Relaxed point defects in MgSCdSe (Pmn21)

Each is one defect in a periodic cell, named by the atoms that it adds and removes. Nearby atoms may have rearranged, and its site needn't be the most stable one. Unless it was free, the lattice is the bulk crystal's, which may come from another functional.

One interstitial Cd atom (Cd25Mg24S24Se24, charge +2), relaxed in r2SCAN:
97
Lattice="12.5138 -7.2841 0 12.5138 7.2841 0 0 -7.2841 13.5025" pbc="T T T"
Mg 4.153 0.436 0.012
Mg 8.343 0.425 0.002
Mg 12.533 0.437 0.011
Mg 20.856 0.549 0.059
S 12.49 -6.854 2.426
S 16.708 0.43 2.426
Se 6.258 -2.972 2.537
Se 10.424 -2.972 2.536
Se 14.584 -2.988 2.503
S 4.167 0.425 2.467
S 8.342 0.442 2.457
S 12.518 0.426 2.467
S 20.856 0.446 2.488
Se 14.613 4.297 2.503
Se 18.773 -2.995 2.58
Se 10.423 4.289 2.581
Cd 12.503 -4.421 3.239
Cd 16.648 -4.429 3.232
Cd 12.547 2.856 3.232
Cd 16.693 2.863 3.239
Mg 14.579 -7.846 3.337
Cd 8.341 -4.398 3.272
Mg 14.619 -0.562 3.337
Cd 8.34 2.842 3.301
Mg 10.434 -7.835 3.376
Mg 18.765 -0.551 3.376
Mg 6.254 -0.548 3.378
Mg 10.431 -0.548 3.377
S 10.441 -7.829 5.83
S 14.567 -7.808 5.8
S 14.633 -0.525 5.8
S 18.759 -0.544 5.831
Se 4.19 -4.395 5.9
Se 8.345 -4.419 5.944
Se 12.498 -4.396 5.9
Se 16.674 -4.39 5.872
Se 20.858 -4.426 5.941
S 6.249 -0.515 5.862
S 10.438 -0.514 5.861
Se 12.53 2.893 5.872
Cd 2.095 -2.953 6.569
Cd 6.265 -2.95 6.569
Cd 14.594 -2.953 6.569
Cd 18.762 -2.978 6.593
Cd 22.955 -2.98 6.592
Cd 10.424 -2.95 6.568
Mg 8.343 -6.884 6.691
Mg 12.505 -6.822 6.745
Mg 16.635 -6.807 6.682
Mg 12.566 0.476 6.682
Mg 16.694 0.463 6.746
Mg 8.343 0.438 6.76
Se 10.44 -10.283 9.248
Se 14.663 -10.2 9.23
S 8.343 -7.001 9.171
S 4.216 -6.808 9.219
S 12.469 -6.808 9.219
S 16.549 -6.747 9.154
Se 18.756 -2.999 9.249
Se 14.533 -2.916 9.23
S 12.65 0.537 9.154
S 20.857 -6.886 9.286
Se 6.322 -2.905 9.304
Se 10.362 -2.905 9.303
Cd 8.342 -4.633 9.788
Cd 12.583 -11.602 9.97
Mg 18.574 -7.665 10.002
Cd 4.189 -4.377 9.993
Cd 12.492 -4.377 9.993
Cd 20.854 -4.376 10.012
Cd 16.612 -4.318 9.971
Mg 10.625 -0.38 10.003
Mg 6.23 -7.887 10.14
Mg 10.455 -7.887 10.14
Mg 14.54 -7.805 10.126
Mg 14.66 -0.521 10.126
Cd 8.342 -1.956 11.159
S 18.863 -7.891 12.512
S 22.849 -7.891 12.512
Se 12.474 -11.714 12.615
S 2.078 -7.843 12.588
S 6.254 -7.804 12.601
S 10.432 -7.803 12.601
S 14.608 -7.843 12.587
Se 4.123 -4.431 12.634
Se 12.563 -4.43 12.634
Se 16.727 -4.43 12.615
Se 8.344 -4.344 12.567
Se 8.343 -11.656 12.65
Cd 14.549 -10.279 13.368
Cd 6.255 -10.239 13.393
Cd 10.433 -10.24 13.392
Cd 14.653 -2.995 13.368
Mg 12.523 -14.121 13.478
Cd 18.662 -10.354 13.5
Mg 16.676 -6.837 13.478
Cd 10.54 -3.068 13.501

One Mg vacancy (Cd24Mg23S24Se24, charge -2), relaxed in r2SCAN:
95
Lattice="12.5138 -7.2841 0 12.5138 7.2841 0 0 -7.2841 13.5025" pbc="T T T"
S 12.514 0.519 2.439
S 12.514 -6.805 2.546
Se 6.265 -2.908 2.493
Se 10.449 -2.9 2.471
Se 14.577 -2.9 2.47
Se 18.761 -2.908 2.492
S 4.178 0.5 2.455
S 8.349 0.505 2.457
S 16.679 0.505 2.457
S 20.849 0.5 2.455
Se 10.414 4.386 2.475
Se 14.611 4.386 2.476
Cd 12.513 -4.418 3.16
Cd 8.374 -4.338 3.177
Cd 16.651 -4.337 3.176
Cd 8.35 2.958 3.194
Cd 12.512 2.978 3.178
Cd 16.675 2.958 3.194
Mg 6.252 -0.485 3.348
Mg 10.438 -0.5 3.342
Mg 14.59 -0.5 3.342
Mg 18.776 -0.485 3.348
Mg 10.472 -7.747 3.356
Mg 14.556 -7.746 3.357
S 6.259 -0.484 5.827
S 10.429 -0.477 5.815
S 14.6 -0.477 5.815
S 18.769 -0.484 5.827
Se 12.515 2.934 5.843
S 10.404 -7.774 5.859
S 14.625 -7.774 5.86
Se 4.171 -4.34 5.858
Se 8.344 -4.35 5.851
Se 12.515 -4.328 5.859
Se 16.686 -4.349 5.851
Se 20.859 -4.34 5.858
Cd 2.078 -2.927 6.618
Cd 6.265 -2.926 6.604
Cd 10.433 -2.922 6.595
Cd 14.598 -2.922 6.595
Cd 18.766 -2.926 6.604
Cd 22.953 -2.927 6.618
Mg 8.337 -6.764 6.743
Mg 12.514 -6.758 6.69
Mg 16.692 -6.763 6.744
Mg 8.345 0.523 6.715
Mg 12.514 0.521 6.737
Mg 16.683 0.523 6.715
S 4.184 -6.77 9.17
S 8.34 -6.78 9.212
S 12.513 -6.778 9.181
S 16.687 -6.779 9.213
S 20.842 -6.77 9.17
Se 10.424 -2.913 9.238
Se 14.601 -2.913 9.238
S 12.513 0.495 9.181
Se 10.457 -10.216 9.266
Se 14.568 -10.216 9.266
Se 6.253 -2.913 9.258
Se 18.772 -2.913 9.258
Cd 4.154 -4.345 10.005
Cd 8.348 -4.336 10.012
Cd 12.512 -4.338 9.992
Cd 16.676 -4.335 10.013
Cd 20.869 -4.345 10.005
Cd 12.512 -11.672 10.14
Mg 6.245 -7.769 10.118
Mg 10.436 -7.786 10.101
Mg 14.59 -7.785 10.1
Mg 18.781 -7.768 10.118
Mg 10.419 -0.482 10.142
Mg 14.607 -0.482 10.143
S 2.197 -7.734 12.522
S 22.831 -7.735 12.521
Se 8.347 -11.601 12.648
Se 16.683 -11.601 12.647
S 6.298 -7.752 12.58
S 10.446 -7.771 12.567
S 14.582 -7.77 12.567
S 18.73 -7.752 12.58
Se 12.515 -4.32 12.642
Se 12.515 -11.845 12.716
Se 8.376 -4.354 12.656
Se 16.653 -4.353 12.657
Cd 10.565 -10.257 13.285
Cd 14.466 -10.257 13.283
Cd 6.24 -10.198 13.328
Cd 18.79 -10.198 13.327
Cd 10.45 -2.783 13.298
Cd 14.58 -2.782 13.3
Mg 4.169 -6.779 13.459
Mg 8.373 -6.779 13.483
Mg 16.655 -6.778 13.483
Mg 20.859 -6.779 13.459
Mg 12.514 -6.748 13.464
